Relaxed surfaces of Y2Mo4O15 (P21/c)

Miller indices refer to the conventional cell with roughly a = 6.8 Å, b = 9.6 Å, c = 10.5 Å, beta = 105.6°. A slab's termination, or an adsorbate's site, needn't be the most stable one. Unless it was free, the lattice is the bulk crystal's, which may come from another functional.

A (100) slab (16 Mo, 60 O and 8 Y atoms), relaxed in r2SCAN+U:
84
Lattice="9.6084 0 0 0 10.5932 0 0 0 28.4385" pbc="T T F"
O 0.627 0.535 7.269
O 4.327 7.177 7.283
O 3.042 1.606 8.178
O 2.751 9.389 8.211
O 1.751 6.688 8.27
Mo 1.777 0.408 8.488
Mo 3.258 7.594 8.512
O 6.222 3.375 9.166
O 8.41 8.779 9.186
O 6.269 0.22 9.319
O 8.184 5.482 9.259
Y 4.702 1.825 9.622
Y 0.103 7.012 9.702
O 0.963 0.77 10.036
O 3.337 3.587 10.123
O 4.022 7.12 10.05
Mo 7.301 4.292 10.218
Mo 7.26 9.652 10.218
O 1.649 8.526 10.481
O 3.582 0.09 10.652
O 1.171 5.358 10.783
O 8.451 3.182 10.967
O 6.213 8.49 11.005
Mo 2.398 4.283 11.421
O 6.377 5.185 11.436
O 8.129 10.521 11.484
Mo 2.543 9.587 11.58
O 5.279 2.18 11.768
O 9.021 7.422 11.817
Y 9.479 1.557 12.168
Y 5.069 6.919 12.159
O 1.616 2.971 12.302
O 3.523 5.201 12.474
O 3.543 8.559 12.57
O 1.397 10.437 12.653
O 7.48 2.022 13.349
Mo 5.742 2.017 13.454
O 6.925 7.329 13.521
Mo 8.67 7.282 13.523
O 5.059 0.482 13.933
O 9.319 5.73 13.965
O 4.844 3.516 14.18
O 0.04 8.734 14.23
O 4.515 6.52 14.445
O 0.255 1.175 14.477
O 2.12 4.921 14.889
Mo 3.866 4.969 14.887
Mo 0.938 10.233 14.956
O 2.675 10.229 15.061
O 6.201 1.814 15.757
O 8.348 3.691 15.84
O 8.327 7.05 15.936
O 6.421 9.28 16.108
Y 4.675 0.1 16.243
Y 0.265 5.331 16.251
O 4.216 4.828 16.594
O 0.475 10.07 16.642
Mo 7.347 2.663 16.83
O 3.325 1.73 16.926
O 1.572 7.065 16.975
Mo 7.202 7.968 16.989
O 1.409 3.761 17.405
O 3.647 9.069 17.443
O 5.975 6.893 17.628
O 8.386 1.568 17.758
O 6.453 3.724 17.929
Mo 2.456 2.598 18.192
Mo 2.497 7.958 18.192
O 8.141 8.663 18.287
O 5.767 0.887 18.374
O 8.826 5.13 18.36
Y 4.908 5.239 18.708
Y 9.506 10.426 18.788
O 1.464 1.437 19.091
O 3.606 3.471 19.224
O 3.38 6.769 19.151
O 1.418 8.875 19.244
Mo 6.581 1.249 19.922
Mo 8.062 4.657 19.899
O 6.555 5.562 20.14
O 7.846 0.051 20.233
O 7.555 2.861 20.199
O 5.431 1.122 21.141
O 9.132 5.073 21.128

A (100) slab (16 Mo, 60 O and 8 Y atoms), relaxed in r2SCAN+U with the first 36 atoms held:
84
Lattice="9.6084 0 0 0 10.5932 0 0 0 29.2395" pbc="T T F"
O 5.085 0.504 12.199
O 9.327 5.8 12.199
O 4.804 3.496 12.545
O 0 8.793 12.545
O 0.281 1.192 12.89
O 4.523 6.488 12.89
O 2.136 4.842 13.271
Mo 3.876 4.924 13.328
O 2.668 10.139 13.271
Mo 0.928 10.221 13.328
O 6.103 1.812 14.219
O 8.31 7.108 14.219
Y 4.584 0.058 14.445
O 8.14 3.86 14.394
Y 0.221 5.355 14.445
O 6.273 9.157 14.394
O 3.189 1.759 15.04
O 4.255 4.733 15.02
O 1.616 7.055 15.04
O 0.549 10.03 15.02
Mo 7.27 2.627 15.3
Mo 7.143 7.924 15.3
O 1.216 3.736 15.695
O 3.588 9.033 15.695
O 8.393 1.456 15.963
O 6.02 6.752 15.963
Mo 2.339 2.564 16.359
Mo 2.466 7.861 16.359
O 5.354 0.459 16.638
O 6.42 3.433 16.618
O 9.059 5.755 16.638
O 7.993 8.73 16.618
Y 5.025 5.134 17.213
Y 9.388 10.431 17.213
O 1.469 1.332 17.265
O 3.336 6.628 17.265
O 6.225 3.576 7.544
O 8.188 8.873 7.544
O 6.2 0.344 7.63
O 8.213 5.641 7.63
Y 4.854 1.988 8.28
O 3.243 3.522 8.284
Y 9.559 7.285 8.28
O 1.561 8.818 8.284
Mo 7.264 4.522 8.627
Mo 7.148 9.819 8.627
O 3.448 0.317 8.701
O 1.357 5.614 8.701
O 8.367 3.435 9.464
Mo 2.383 4.442 9.531
O 6.046 8.731 9.464
Mo 2.422 9.738 9.531
O 8.123 0.221 9.718
O 6.289 5.517 9.718
O 5.506 2.319 10.218
O 8.907 7.615 10.218
O 1.274 0.048 10.528
O 1.457 3.278 10.474
O 3.531 5.344 10.528
O 3.348 8.575 10.474
Y 9.373 1.81 10.817
Y 5.04 7.107 10.817
O 7.579 2.176 11.945
O 6.834 7.472 11.945
Mo 5.828 2.053 12.018
Mo 8.585 7.35 12.018
O 3.545 3.364 17.332
O 1.259 8.66 17.332
Mo 5.816 0.264 18.346
Mo 8.597 5.56 18.346
O 7.552 0.511 18.355
O 6.86 5.808 18.355
O 8.943 3.965 18.784
O 5.47 9.261 18.784
O 4.724 4.54 19.329
O 0.08 9.837 19.329
O 4.923 1.489 19.41
O 9.489 6.786 19.41
O 2.416 2.991 20.057
O 2.388 8.287 20.057
Mo 4.123 3.073 20.153
Mo 0.681 8.37 20.153
O 4.526 3.166 21.804
O 0.278 8.462 21.804

A (010) slab (16 Mo, 60 O and 8 Y atoms), relaxed in r2SCAN+U:
84
Lattice="6.8115 0 0 2.8 10.2164 0 0 0 36.7242" pbc="T T F"
O 4.411 5.412 7.396
O 6.374 0.504 8.672
O 5.778 3.232 8.707
Mo 4.845 4.804 8.903
Mo 6.208 1.707 9.843
O 3.388 4.39 9.821
O 5.866 6.009 9.77
O 0.922 2.46 10.43
O 4.593 1.755 10.628
O 2.126 7.591 11.044
Y 6.728 7.446 11.16
O 6.712 0.241 11.334
O 4.8 8.53 11.258
Y 2.822 2.881 11.417
Mo 3.146 8.831 11.836
O 4.405 4.127 12.48
O 7.366 9.1 12.574
O 2.835 1.161 12.881
O 6.392 6.158 12.858
O 1.624 3.717 13.262
O 3.233 8.685 13.587
Mo 3.877 0.03 13.738
Mo 5.218 5.101 13.674
O 4.045 6.123 14.481
O 5.146 0.923 14.576
O 6.103 4.047 14.801
O 5.689 9.355 14.88
Mo 1.717 3.599 15.007
O 3.41 3.318 15.326
O 0.891 2.225 15.703
Y 4.021 8.077 15.677
O 8.197 5.181 15.968
O 8.551 8.183 16.072
Y 5.401 2.391 16.249
O 6.061 7.014 16.35
Mo 7.737 6.802 16.78
O 3.726 1.176 17.171
O 3.352 6.492 17.289
O 4.302 9.544 17.402
O 5.136 4.218 17.584
O 6.333 1.681 18.2
Mo 2.718 0.259 18.276
Mo 4.118 5.367 18.448
O 7.733 6.789 18.524
O 6.536 9.327 19.14
O 2.902 4.436 19.323
O 1.952 1.384 19.435
O 5.126 6.284 19.553
Mo 6.337 1.694 19.944
O 4.661 1.906 20.374
Y 6.801 7.499 20.475
O 7.151 3.075 20.652
O 6.797 0.073 20.756
Y 2.621 2.969 21.048
O 2.291 7.333 21.021
O 4.81 8.426 21.398
Mo 3.117 8.707 21.717
O 4.289 4.246 21.844
O 7.503 9.155 21.923
O 6.546 6.031 22.148
O 2.645 1.015 22.243
Mo 5.277 5.138 22.986
Mo 6.618 10.209 23.05
O 1.833 3.577 23.138
O 3.024 8.825 23.462
O 4.235 6.269 23.843
O 4.992 1.049 23.866
O 5.966 3.992 24.15
O 5.805 9.235 24.244
Mo 1.746 3.723 24.888
Y 4.222 7.989 25.307
O 8.112 5.349 25.39
O 3.4 3.422 25.466
Y 5.328 2.337 25.564
O 0.726 2.483 25.681
O 5.993 6.863 26.096
O 2.322 7.568 26.294
Mo 7.608 6.815 26.881
O 4.788 9.498 26.903
O 4.466 0.9 26.955
Mo 6.245 9.912 27.821
O 7.178 8.34 28.017
O 7.774 5.613 28.052
O 3.011 0.304 29.329

A (111) slab (24 Mo, 90 O and 12 Y atoms), relaxed in r2SCAN+U with the first 62 atoms held:
126
Lattice="11.7779 0 0 5.5586 12.8786 0 0 0 30.5135" pbc="T T F"
O 6.216 10.133 12.058
O 12.441 10.514 12.123
O 12.603 2.361 12.236
Mo 13.845 11.557 12.324
O 6.262 2.48 12.546
Mo 9.996 6.854 12.483
O 9.952 8.602 12.494
O 9.118 3.314 12.826
O 3.542 2.657 12.902
O 10.928 0.308 13.055
O 4.049 8.533 13.05
O 11.435 6.184 13.203
O 5.858 5.527 13.279
O 5.024 0.239 13.611
Mo 4.98 1.986 13.622
O 8.714 6.361 13.559
Mo 6.69 10.162 13.781
O 14.151 6.48 13.869
O 8.094 11.205 13.982
O 14.319 11.586 14.047
O 7.057 8.538 14.33
Mo 3.385 7.772 14.473
Mo 9.2 3.381 14.586
O 5.384 10.829 14.762
O 10.665 4.215 15.068
Y 6.924 6.4 15.094
O 9.216 1.726 15.184
O 7.769 4.232 15.239
Y 12.421 5.652 15.217
O 11.811 11.119 15.163
O 3.268 1.225 15.275
O 5.519 2.729 15.257
O 1.822 3.731 15.33
O 14.187 9.168 15.257
Y 15.953 12.684 15.297
O 12.15 1.243 15.446
O 4.785 7.218 15.35
Y 9.672 11.936 15.419
O 11.211 7.507 15.752
Mo 1.838 2.076 15.927
Mo 13.211 10.564 16.04
O 9.539 9.798 16.184
O 14.055 6.75 16.466
O 8.502 7.131 16.532
O 14.222 11.856 16.644
Mo 9.906 8.174 16.732
Mo 6.057 3.471 16.892
O 6.013 5.219 16.902
O 7.881 11.976 16.954
O 10.738 12.809 17.234
O 16.939 12.152 17.31
O 11.888 5.149 17.459
O 12.547 9.804 17.463
O 7.496 2.8 17.611
O 1.919 2.144 17.687
O 4.775 2.977 17.967
O 6.644 9.734 18.02
Mo 6.6 11.482 18.03
Mo 14.529 6.779 18.189
O 10.212 3.097 18.278
O 4.155 7.822 18.39
O 10.38 8.203 18.455
O 4.749 0.685 7.718
O 13.325 6.961 8.074
O 10.779 5.627 8.317
O 8.051 6.048 8.264
O 7.736 11.826 8.44
Mo 9.314 5.317 9.129
O 9.092 3.549 9.3
Mo 4.882 0.828 9.387
O 5.813 10.077 9.357
O 6.375 1.735 9.722
Mo 13.144 6.985 9.741
Mo 7.158 11.113 9.845
O 3.453 1.793 10.026
O 10.622 12.046 10.102
O 11.737 8.079 10.216
O 14.597 7.84 10.345
O 13.2 5.293 10.405
O 8.524 10.172 10.476
O 10.333 1.537 10.657
Y 10.719 9.941 10.83
O 6.526 12.656 10.812
Y 8.079 2.467 10.917
O 7.214 4.628 10.901
O 9.603 6.185 10.852
O 5.839 7.168 10.945
Y 4.574 9.011 10.878
O 4.321 4.715 10.989
Y 2.54 3.462 11.063
O 15.137 10.876 11.332
Mo 5.82 5.497 11.516
Mo 11.642 1.005 11.651
O 7.975 0.301 11.766
O 3.063 5.157 18.748
Mo 11.173 4.452 18.862
Mo 10.775 12.839 18.998
O 13.237 7.46 19.181
O 6.716 0.742 19.525
Y 8.497 1.996 19.45
O 3.823 0.83 19.612
Y 2.958 2.991 19.597
Y 12.021 9.325 19.636
O 10.757 11.168 19.569
O 10.07 5.68 19.701
Y 5.877 8.395 19.683
O 6.992 12.151 19.661
O 12.482 3.921 19.857
O 8.071 8.164 20.038
O 9.615 0.165 20.109
O 13.777 10.496 20.168
O 4.859 10.258 20.297
O 5.973 6.29 20.411
O 7.584 3.665 20.488
Mo 9.438 7.223 20.669
O 4.662 3.723 20.792
Mo 15.23 11.351 20.772
Mo 6.155 4.629 21.126
O 1.946 1.909 21.213
O 10.783 8.26 21.157
Mo 1.723 0.14 21.385
O 8.86 6.51 22.074
O 8.544 12.288 22.25
O 5.817 12.71 22.196
O 15.049 11.375 22.44
O 6.288 4.773 22.796

A (011) slab (16 Mo, 60 O and 8 Y atoms), relaxed in r2SCAN+U:
84
Lattice="6.8115 0 0 2.8 14.0249 0 0 0 28.9849" pbc="T T F"
O 3.992 11.624 7.594
O 6.691 12.523 7.996
O 3.732 4.472 8.063
O 4.807 1.142 8.523
O 8.711 10.206 8.844
O 1.535 6.015 8.886
O 1.424 3.094 8.955
Mo 3.079 11.563 9.01
O 2.132 0.318 9.116
Mo 6.621 13.807 9.083
Mo 2.482 4.505 9.199
Y 8.111 8.163 9.161
O 5.903 8.532 9.157
O 9.094 13.159 9.28
Y 6.913 1.341 9.358
O 3.342 7.944 10.06
O 5.663 3.127 10.224
O 4.137 11.19 10.41
Mo 5.013 7.954 10.567
O 3.261 4.481 10.848
O 5.376 6.172 10.856
O 6.899 13.365 10.929
O 7.428 7.969 11.225
Mo 5.696 4.383 11.413
O 7.011 1.049 11.537
O 7.386 4.506 11.841
O 5.019 8.962 11.98
O 8.982 12.213 12.468
Y 4.148 11 12.635
Mo 7.304 12.685 12.603
Mo 8.266 8.002 12.826
O 4.848 13.223 12.761
Mo 1.247 0.778 12.936
O 4.885 3.936 12.893
O 2.523 6.611 12.916
O 2.416 9.454 12.929
O 2.426 2.081 12.95
O 6.45 11.195 12.979
Y 2.604 4.331 13.071
O 7.308 13.852 13.902
O 7.069 7.876 14.102
O 0.284 0.805 14.398
O 0.927 4.059 14.587
O 3.754 11.013 14.883
O 3.515 5.036 15.083
Y 5.419 0.533 15.914
O 5.597 2.783 16.035
Mo 6.776 4.086 16.049
O 4.373 7.694 16.006
O 3.138 0.928 16.092
O 8.407 9.434 16.056
O 8.3 12.278 16.069
O 5.975 5.666 16.223
Mo 2.557 10.887 16.159
Y 6.675 7.889 16.35
Mo 3.519 6.204 16.382
O 1.841 6.676 16.517
O 5.804 9.927 17.005
O 0.637 0.358 17.144
O 1.012 3.815 17.448
Mo 2.327 0.481 17.572
O 3.395 10.92 17.76
O 4.762 0.383 18.137
O 3.924 5.524 18.056
O 5.447 12.717 18.129
Mo 5.81 10.935 18.418
O 6.686 7.699 18.575
O 2.36 1.737 18.761
O 7.481 10.945 18.925
Y 1.11 3.523 19.626
O 1.729 5.73 19.705
Mo 5.541 0.359 19.786
O 4.92 10.357 19.828
Y 2.712 10.726 19.823
O 5.891 4.546 19.869
Mo 4.202 5.082 19.902
O 6.599 1.77 20.03
Mo 7.744 7.326 19.975
O 2.112 8.683 20.141
O 9.288 12.873 20.099
O 3.216 3.722 20.462
O 4.291 0.392 20.922
O 4.132 6.366 20.989
O 6.831 7.265 21.391
